Relaxed structures from a DFT study of CH3C(O)NC adsorbed on Cu(111)

They can include metastable forms and reference structures, such as a clean host or a free molecule. Learned potentials proposed many of the starting structures, and made any amorphous part.

A slab (C3Cu64H3NO), relaxed in rev-vdW-DF2 with the first 32 atoms held:
72
Lattice="10.2041 0 0 -5.102 8.837 0 0 0 25" pbc="T T F"
Cu 1.276 0.736 6
Cu 3.826 0.736 6
Cu 6.378 0.736 6
Cu 8.929 0.736 6
Cu 0 2.946 6
Cu 2.551 2.946 6
Cu 5.102 2.946 6
Cu 7.653 2.946 6
Cu -1.276 5.155 6
Cu 1.275 5.155 6
Cu 3.826 5.155 6
Cu 6.378 5.155 6
Cu -2.551 7.364 6
Cu 0 7.364 6
Cu 2.551 7.364 6
Cu 5.102 7.364 6
Cu 0 0 8.083
Cu 2.551 0 8.083
Cu 5.102 0 8.083
Cu 7.653 0 8.083
Cu -1.276 2.209 8.083
Cu 1.275 2.209 8.083
Cu 3.826 2.209 8.083
Cu 6.378 2.209 8.083
Cu -2.551 4.418 8.083
Cu 0 4.418 8.083
Cu 2.551 4.418 8.083
Cu 5.102 4.418 8.083
Cu -3.827 6.628 8.083
Cu -1.276 6.628 8.083
Cu 1.276 6.628 8.083
Cu 3.826 6.628 8.083
Cu 5.077 1.499 10.129
Cu 7.627 1.497 10.143
Cu -1.318 3.7 10.141
Cu 1.248 3.701 10.142
Cu 3.809 3.699 10.137
Cu -2.588 5.906 10.136
Cu -0.04 5.906 10.141
Cu 2.52 5.907 10.144
Cu 5.076 5.912 10.146
Cu -1.308 8.121 10.142
Cu 1.243 8.12 10.145
Cu -0.009 1.483 10.185
Cu 2.508 1.482 10.171
Cu 6.314 3.687 10.19
Cu -3.859 8.136 10.185
Cu 3.799 8.122 10.152
Cu 3.833 0.713 12.181
Cu 6.371 0.748 12.195
Cu 8.883 0.76 12.203
Cu -0.061 2.997 12.191
Cu 2.494 3.034 12.192
Cu 7.604 2.969 12.216
Cu -1.322 5.177 12.215
Cu 1.225 5.196 12.202
Cu 3.794 5.214 12.196
Cu 6.336 5.177 12.213
Cu -2.578 7.356 12.197
Cu -0.03 7.373 12.202
Cu 2.513 7.388 12.211
Cu 5.059 7.383 12.203
Cu 1.244 0.759 12.37
Cu 5.056 2.975 12.37
C 3.698 2.159 13.528
O 1.326 0.816 14.415
N 3.306 1.959 14.717
C 2.201 1.303 15.177
C 2.049 1.171 16.66
H 2.019 0.104 16.925
H 1.087 1.606 16.969
H 2.872 1.663 17.189

A slab (C3Cu64H3NO), relaxed in rev-vdW-DF2 with the first 32 atoms held:
72
Lattice="10.2041 0 0 -5.102 8.837 0 0 0 25" pbc="T T F"
Cu 1.276 0.736 6
Cu 3.826 0.736 6
Cu 6.378 0.736 6
Cu 8.929 0.736 6
Cu 0 2.946 6
Cu 2.551 2.946 6
Cu 5.102 2.946 6
Cu 7.653 2.946 6
Cu -1.276 5.155 6
Cu 1.275 5.155 6
Cu 3.826 5.155 6
Cu 6.378 5.155 6
Cu -2.551 7.364 6
Cu 0 7.364 6
Cu 2.551 7.364 6
Cu 5.102 7.364 6
Cu 0 0 8.083
Cu 2.551 0 8.083
Cu 5.102 0 8.083
Cu 7.653 0 8.083
Cu -1.276 2.209 8.083
Cu 1.275 2.209 8.083
Cu 3.826 2.209 8.083
Cu 6.378 2.209 8.083
Cu -2.551 4.418 8.083
Cu 0 4.418 8.083
Cu 2.551 4.418 8.083
Cu 5.102 4.418 8.083
Cu -3.827 6.628 8.083
Cu -1.276 6.628 8.083
Cu 1.276 6.628 8.083
Cu 3.826 6.628 8.083
Cu -0.032 1.498 10.14
Cu 2.518 1.49 10.133
Cu 5.07 1.492 10.105
Cu 7.626 1.497 10.134
Cu -1.309 3.708 10.137
Cu 1.243 3.706 10.138
Cu -2.586 5.908 10.147
Cu 2.521 5.903 10.144
Cu 5.071 5.906 10.149
Cu -3.86 8.114 10.144
Cu 3.795 8.118 10.143
Cu 3.815 3.679 10.18
Cu 6.327 3.685 10.183
Cu -0.035 5.935 10.181
Cu -1.293 8.114 10.191
Cu 1.225 8.116 10.184
Cu 1.216 0.759 12.2
Cu 3.722 0.776 12.187
Cu 6.391 0.78 12.176
Cu 8.905 0.758 12.2
Cu -0.043 2.973 12.203
Cu 2.475 2.986 12.204
Cu 7.644 2.989 12.204
Cu -1.327 5.173 12.197
Cu 1.242 5.173 12.197
Cu 3.793 5.166 12.217
Cu 6.329 5.171 12.214
Cu -2.627 7.374 12.202
Cu 2.542 7.374 12.192
Cu 5.061 7.381 12.22
Cu 5.068 2.967 12.387
Cu -0.044 7.384 12.372
C 5.049 1.363 13.531
O -0.022 7.48 14.421
N 5.078 0.93 14.719
C -0.027 8.479 15.181
C -0.059 8.306 16.667
H 0.21 7.279 16.935
H -1.078 8.515 17.031
H 5.716 0.189 17.152
